Relaxed structures from a DFT study of interstitial H near the interface of amorphous HfO2 on amorphous InGaZn4O7

They can include metastable forms and reference structures, such as a clean host or a free molecule. Learned potentials proposed many of the starting structures, and made any amorphous part.

A periodic cell (Ga22HHf80In22O314Zn88, charge -1), relaxed in HSE06:
527
Lattice="11 11 0 -11 11 0 0 0 26.5684" pbc="T T T"
O -6.608 8.61 0.137
O 4.39 8.61 0.124
O -0.057 7.108 0.546
O -0.052 18.114 0.545
O 2.943 6.478 0.652
O 2.945 17.483 0.652
In 1.467 2.511 0.842
In 1.459 13.511 0.845
O -4.229 8.958 0.914
O 6.774 8.962 0.901
O -1.289 9.491 0.881
O -1.286 20.497 0.867
Zn 0.153 10.784 1.05
Zn 0.163 21.783 1.043
Zn -3.658 7.092 1.103
Zn -3.662 18.093 1.092
O -4.839 5.54 1.314
O -4.841 16.543 1.313
Zn -8.142 8.37 1.439
Zn 2.856 8.369 1.426
Zn -5.106 12.785 1.424
Zn 5.906 12.778 1.407
O 1.283 4.472 1.46
O -9.137 9.968 1.498
O 1.857 9.963 1.485
O -5.843 10.97 1.511
O 5.15 10.969 1.506
O 1.284 15.474 1.452
In -3.02 10.5 1.566
In 7.983 10.501 1.561
O -0.134 1.582 2.014
Zn 4.415 6.032 1.971
O -0.14 12.58 2.022
Zn 4.42 17.042 1.968
Zn -0.836 7.915 2.18
Zn -7.68 11.069 2.172
Zn 3.312 11.067 2.163
Zn -0.835 18.918 2.172
O -3.184 12.427 2.274
O 7.826 12.422 2.282
Zn -5.468 9.144 2.495
Zn 5.53 9.146 2.478
O -8.377 12.874 2.47
O 2.613 12.867 2.471
O -5.608 14.229 2.582
O 5.407 14.204 2.588
O -2.112 4.119 2.688
Zn -4.094 4.364 2.704
O -2.116 15.116 2.689
Zn -4.094 15.371 2.701
Ga -1.698 2.361 2.757
O -2.573 7.233 2.784
Ga -1.705 13.356 2.762
O -2.575 18.24 2.77
O -6.776 7.814 2.883
O 4.22 7.817 2.872
Zn 1.472 5.176 3.203
Zn 1.476 16.185 3.189
O 3.451 5.429 3.614
O -3.953 9.951 3.57
O 7.026 9.958 3.563
O 3.458 16.42 3.599
Zn 0.986 1.852 3.715
O 0.111 6.505 3.666
Zn 0.977 12.85 3.728
In -7.265 14.214 3.734
In 3.732 14.216 3.717
O 0.111 17.511 3.655
O -0.749 9.17 3.924
O -0.752 20.175 3.909
O -7.027 10.598 4.027
O 3.953 10.602 4.027
In -1.964 5.698 4.129
In -1.967 16.706 4.117
O 1.727 3.536 4.431
Zn -2.793 8.664 4.421
Zn 8.199 8.673 4.401
Zn -5.22 11.2 4.418
Zn 5.757 11.23 4.394
O 1.719 14.542 4.409
O -1.041 1.89 4.495
O -1.052 12.879 4.5
O -3.918 4.884 4.623
Ga 3.613 7.062 4.597
O 2.176 8.361 4.598
O -3.919 15.89 4.622
Ga 3.607 18.043 4.612
O 2.181 19.363 4.584
Zn -0.877 10.941 4.737
Zn 10.126 10.951 4.705
Ga 0.39 7.951 4.782
Ga 0.396 18.96 4.765
O -5.981 13.076 5.032
O 4.995 13.095 5.045
O -9.744 11.303 5.089
O 1.247 11.312 5.131
Ga -8.274 10.037 5.181
Ga 2.712 10.043 5.188
Zn -4.641 14.372 5.486
Zn 6.354 14.377 5.505
O -2.724 18.203 5.649
O -2.725 7.194 5.673
O -5.96 7.392 5.709
O 5.041 7.405 5.698
Zn 1.04 4.688 5.912
O -0.964 4.965 5.865
Zn 1.04 15.698 5.877
O -0.967 15.97 5.851
Zn -1.439 3.066 6.099
Zn -4.482 6.157 6.086
O -2.1 10.427 6.136
O 8.866 10.445 6.086
Zn -1.445 14.069 6.094
Zn -4.484 17.16 6.092
O 2.376 17.099 6.22
O 2.361 6.097 6.271
O -4.995 10.838 6.404
O 5.985 10.879 6.385
Ga 1.172 1.342 6.647
O 0.066 7.943 6.585
O 0.078 18.956 6.568
Ga 1.154 12.352 6.69
O -3.242 13.426 6.73
O 7.76 13.439 6.737
Zn -5.687 8.957 6.842
Zn 5.338 9.005 6.75
Zn -6.333 12.303 6.76
Zn 4.644 12.341 6.779
O 0.46 2.993 6.92
O -7.721 9.497 6.895
O 3.276 9.519 6.899
Ga 7.663 11.534 6.938
O 0.461 14.015 6.901
O -5.661 15.525 6.879
O 5.356 15.525 6.897
Ga -3.324 11.51 6.965
In -1.549 6.583 7.334
In -1.55 17.583 7.305
Zn -0.848 20.589 7.313
Zn -0.816 9.583 7.402
O -8.156 12.111 7.37
O 2.828 12.142 7.429
Zn 3.689 5.317 7.491
Zn 3.71 16.345 7.468
Zn 2.014 18.698 7.54
Zn 1.947 7.667 7.574
O 0.077 0.309 7.706
O 0.071 11.33 7.775
O -3.381 5.558 7.996
O -3.387 16.563 7.963
O 6.317 8.357 8.345
O -4.724 8.353 8.439
In -4.444 14.673 8.399
In 6.56 14.706 8.448
Ga -8.316 10.477 8.494
Ga 2.648 10.47 8.492
O -5.784 13.027 8.485
O 5.217 13.063 8.511
Zn 0.627 3.898 8.718
O -0.32 5.593 8.73
O 7.675 11.28 8.745
Zn 0.664 14.955 8.677
O -0.321 16.63 8.724
O -1.662 19.422 8.696
O -1.62 8.425 8.779
O 1.411 9.127 8.845
O -3.291 11.281 8.775
O 3.496 17.906 8.77
O 2.592 4.167 8.888
O 3.441 6.924 8.853
O 2.621 15.187 8.913
O 1.465 20.12 8.85
Zn -7.678 13.383 9.206
Zn 3.294 13.383 9.233
Ga 0.257 0.941 9.437
Zn 4.624 8.351 9.448
Ga 0.24 11.946 9.511
In -4.255 6.528 9.618
O -6.797 10.272 9.635
O 4.188 10.257 9.6
Zn -5.238 11.569 9.623
Zn 5.722 11.569 9.604
In -4.236 17.439 9.636
Zn -6.436 8.333 9.7
O -0.323 2.603 9.811
In 7.641 9.362 9.784
O -8.942 11.823 9.801
O -0.221 13.656 9.785
In -3.303 9.38 9.853
O 2.049 11.777 9.862
O -5.693 15.949 10.007
O 5.368 15.961 10.072
In -0.15 19.96 10.183
O -3.689 14.182 10.327
In 3.275 5.534 10.445
In -0.073 8.985 10.35
O 10.117 10.899 10.376
Zn 8.239 12.363 10.435
O 7.339 14.133 10.41
In 3.319 16.586 10.433
Ga -0.712 5.947 10.467
Zn -2.753 12.418 10.489
Ga -0.713 16.97 10.465
O -0.873 10.959 10.552
O 6.056 7.986 10.836
O -2.56 6.113 10.86
O -4.758 8.078 10.947
O -2.559 17.08 10.897
O -6.92 13.144 11.037
O 0.487 18.234 11.049
O 0.539 7.143 11.064
O 6.869 11.006 11.083
O -4.076 11.053 11.123
O 4.047 13.129 11.063
Zn -5.422 14.416 11.349
Zn 5.542 14.383 11.381
O -2.108 19.887 11.444
O -2.015 8.847 11.501
In 3.342 10.989 11.537
Zn -2.573 4.274 11.621
O -7.253 7.394 11.556
In -7.608 11.062 11.554
O -0.577 4.565 11.703
Zn -0.112 13.742 11.725
Zn -2.474 15.181 11.676
O -0.44 15.666 11.716
Zn -0.243 2.633 11.771
O 1.622 9.801 11.932
O -9.36 9.986 11.991
O 2.291 4.63 12.07
O 3.715 6.915 12.079
O -1.938 13.169 12.139
Zn 2.028 19.115 12.075
Zn 2.052 7.951 12.195
Zn 9.441 10.618 12.223
O 2.464 15.739 12.155
O 9.066 12.599 12.286
Zn -1.64 10.568 12.351
Zn -8.239 13.719 12.421
Zn 2.746 13.702 12.439
Zn -2.734 7.363 12.519
Ga 5.177 7.953 12.549
Zn -2.685 18.392 12.53
Ga -5.818 8.054 12.605
O 4.718 9.73 12.579
O -6.208 9.87 12.663
Zn 6.363 10.798 12.942
O 1.02 1.913 12.995
Zn -4.508 10.89 13.027
O 1.015 12.859 12.973
Zn 0.558 5.421 13.073
Zn 0.667 16.528 13.079
O 5.125 14.966 13.224
O -5.855 15.083 13.157
O -4.496 6.972 13.389
O 6.551 7.07 13.411
O -2.824 4.088 13.546
H -2.58 11.289 13.517
O 3.731 11.912 13.456
O -7.268 12.056 13.463
Zn 3.486 5.18 13.606
O -2.78 15.243 13.643
Zn 1.082 10.823 13.691
Zn -9.929 10.925 13.709
O 1.479 18.226 13.701
O 1.425 7.069 13.796
O 6.519 12.609 13.817
O -4.4 12.781 13.813
O -1.476 6.623 13.87
O -0.679 9.844 13.915
Ga 8.246 13.264 13.856
Ga -2.625 13.364 13.871
Zn 3.471 15.94 13.856
O -1.452 17.763 13.902
O -0.783 21.011 13.864
Zn -4.51 5.063 13.953
Zn -4.496 16.137 13.979
Zn -0.226 8.023 14.346
O -3.955 9.473 14.34
O 7.17 9.618 14.288
Zn -0.211 19.173 14.295
O 2.968 3.283 14.426
O 2.863 14.12 14.441
O -6.511 8.107 14.611
Zn 4.086 10.243 14.618
Zn -6.906 10.345 14.58
O 0.012 15.438 14.637
O -0.078 4.28 14.662
Hf 4.76 13.2 14.709
Hf -6.154 13.323 14.668
O 4.526 8.21 14.751
O 2.212 9.687 14.897
O -8.758 9.782 14.934
Hf 1.163 2.736 14.997
Hf 0.944 13.654 14.995
O 9.279 12.527 15.182
O -1.378 12.962 15.199
Hf -2.268 10.215 15.279
Hf -1.706 16.312 15.318
Hf -1.743 5.253 15.358
Hf 8.752 10.352 15.368
Hf 2.584 18.733 15.402
O 3.132 5.773 15.457
Hf 2.591 7.715 15.455
Hf -4.524 7.803 15.502
Hf 6.51 7.886 15.524
O 3.017 16.753 15.534
O -3.762 5.858 15.607
O 1.009 11.789 15.561
O -10.015 11.898 15.602
O -3.738 16.97 15.633
O -6.162 11.727 15.978
O 4.766 11.667 16.043
O -2.515 8.288 16.063
O -5.874 14.818 16.053
O 5.014 14.755 16.061
O 0.646 18.967 16.117
O -2.532 19.4 16.135
O -2.828 3.749 16.234
O 0.653 7.94 16.189
O -2.804 14.876 16.306
O -3.344 11.531 16.397
O -0.797 9.997 16.622
O 7.543 11.449 16.578
O -0.725 21.032 16.599
O 1.841 3.339 16.835
O 1.745 14.272 16.8
Hf -9.677 10.297 16.859
Hf 1.282 10.257 16.857
O -5.63 6.572 17.015
O 5.366 6.571 17.041
O -5.121 9.106 16.96
O 5.872 9.101 17.036
Hf 3.408 4.649 17.124
O -1.195 6.022 17.142
O -8.089 8.744 17.191
O 2.891 8.764 17.225
Hf -2.21 13.133 17.181
Hf 8.727 13.065 17.224
Hf 3.312 15.581 17.187
O -1.178 17.066 17.153
Hf -4.438 4.688 17.371
Hf -4.393 15.766 17.381
Hf -0.909 19.068 17.435
Hf -0.925 8.037 17.454
Hf -5.085 11.07 17.6
Hf 5.851 11.061 17.69
O -0.759 3.505 18.05
O -9.054 11.715 18.078
O 1.921 11.674 18.075
O -0.743 14.529 18.093
Hf -6.517 7.925 18.181
Hf 4.469 7.926 18.208
O -0.858 1.033 18.312
O 2.975 6.22 18.336
O -0.835 12.048 18.276
O -3.742 13.848 18.304
O 7.224 13.827 18.326
O 2.986 17.209 18.371
Hf 0.907 2.313 18.516
Hf 0.9 13.283 18.521
O 4.866 15.238 18.513
O -6.108 15.264 18.512
O 0.34 20.389 18.626
O -3.348 5.756 18.729
O 0.276 9.405 18.656
O -3.319 16.849 18.784
O -2.278 8.649 18.899
O -6.238 9.904 18.903
O -3.482 11.264 18.922
O -2.228 19.656 18.932
O 4.735 9.871 18.991
O 7.485 11.259 19.04
O 2.314 3.787 19.245
Hf -1.479 5.074 19.184
O -5.887 12.491 19.184
O 5.086 12.469 19.235
O 2.327 14.786 19.187
Hf -1.439 16.116 19.192
O 0.327 6.877 19.361
O 0.33 17.861 19.38
Hf -1.622 10.593 19.526
Hf 9.359 10.598 19.575
O -5.361 7.445 19.84
O 5.629 7.413 19.846
Hf 1.851 5.671 20.088
Hf -6.811 14.223 20.084
Hf 4.185 14.206 20.108
Hf 1.858 16.665 20.103
Hf -3.801 12.977 20.245
Hf -3.34 7.704 20.313
Hf 7.197 12.958 20.327
Hf -3.337 18.661 20.284
O -2.356 3.598 20.369
Hf 1.054 8.746 20.366
O -2.37 14.637 20.378
Hf 1.063 19.742 20.358
O 0.629 1.981 20.519
O -8.597 10.287 20.541
Hf -6.638 10.963 20.506
O 0.619 12.99 20.531
O 2.754 7.563 20.639
O 2.388 10.292 20.573
Hf 4.345 10.948 20.578
O -0.073 4.665 20.721
O -0.06 15.663 20.736
O 2.756 18.557 20.656
O -2.033 12.112 20.793
O -2.028 6.388 20.913
O 8.977 12.098 20.866
O -2.004 17.398 20.943
O -0.13 10.328 21.049
O -0.119 21.317 21.047
O -5.096 14.38 21.105
O 5.896 14.396 21.114
O 3.586 4.996 21.193
O -7.665 12.641 21.159
O 3.318 12.646 21.191
O 3.562 15.956 21.201
O -2.639 9.504 21.267
O 8.351 9.498 21.298
O -4.829 11.496 21.379
O 6.151 11.497 21.448
Hf -0.986 2.713 21.566
Hf -1.022 13.719 21.565
Hf -6.311 7.395 21.676
Hf 4.693 7.36 21.675
Hf -9.409 11.683 21.823
Hf 1.562 11.694 21.835
O 4.71 9.42 21.909
O -6.295 9.451 21.874
O -0.053 7.971 22.064
O -0.042 18.978 22.075
O -4.295 8 22.171
O 6.712 7.959 22.157
O 1.398 5.926 22.31
O 1.406 16.929 22.324
Hf -0.779 5.876 22.443
Hf -0.765 16.873 22.46
O -5.25 5.885 22.631
O 5.75 5.862 22.656
Hf 6.6 10.011 22.716
Hf -4.428 10.058 22.714
O -3.116 13.519 22.68
O 7.842 13.522 22.67
Hf -1.121 9.851 22.84
Hf -1.124 20.846 22.837
O -0.146 1.144 22.934
O -0.173 12.139 22.943
O 1.752 3.268 22.978
O -9.348 9.719 22.999
O 1.615 9.711 23.01
O 1.746 14.255 22.985
Hf -4.444 15.043 22.955
Hf 6.543 15.066 22.969
Hf 2.974 4.689 23.142
O -0.699 3.929 23.184
O -0.695 14.921 23.192
Hf 2.962 15.677 23.153
O -2.723 5.484 23.426
O 3.558 7.242 23.362
O -2.717 16.473 23.434
O 3.569 18.268 23.364
Hf 1.532 7.698 23.454
O -2.723 10.873 23.548
Hf 1.539 18.708 23.456
O 8.281 10.87 23.565
O -6.37 14.473 23.624
O 4.627 14.479 23.636
O -2.166 8.26 23.785
O -8.639 11.992 23.771
O 2.344 11.983 23.782
O -2.172 19.261 23.789
Hf -3.892 7.076 24.09
Hf -3.891 18.055 24.092
O -5.266 11.585 24.205
O 5.725 11.582 24.238
Hf 0.551 2.46 24.476
O -0.038 6.714 24.475
O -4.96 8.881 24.501
O 6.058 8.875 24.499
Hf 0.54 13.458 24.483
O -0.032 17.715 24.48
Hf -3.235 12.496 24.647
Hf 7.753 12.498 24.642
O -0.227 9.663 24.74
O -0.208 20.65 24.722
Hf -6.94 12.879 24.842
Hf 4.053 12.874 24.848
Zn -1.857 4.124 24.878
O 2.462 5.66 24.87
Zn -1.86 15.127 24.882
O 2.468 16.673 24.869
Hf -9.156 10.429 24.985
Hf 1.83 10.423 24.998
O -3.822 14.563 24.957
O 7.183 14.573 24.962
O -1.457 2.089 25.087
O -1.457 13.091 25.114
O -5.405 6.113 25.246
O 5.593 6.115 25.259
O 2.148 8.403 25.268
O 2.157 19.413 25.271
Hf -7.092 7.161 25.471
Hf 3.902 7.152 25.471
O 2.404 2.886 25.597
Hf -1.151 8.089 25.637
O 2.395 13.888 25.598
Hf -1.15 19.09 25.634
O -0.008 4.094 25.726
O -7.328 11.014 25.734
O 3.66 11.013 25.743
O -0.01 15.1 25.727
O -2.814 6.997 25.905
O -2.804 17.981 25.903
O 0.819 0.872 26.039
O 0.813 11.873 26.05
Hf -5.442 10.171 26.061
Hf 5.556 10.176 26.051
O -3.717 11.364 26.3
O 7.276 11.384 26.311
Zn -5.096 15.392 26.252
Zn 5.903 15.396 26.254
Hf 1.084 5.636 26.394
O -5.884 13.586 26.363
O 5.108 13.595 26.364
Hf 1.086 16.641 26.39
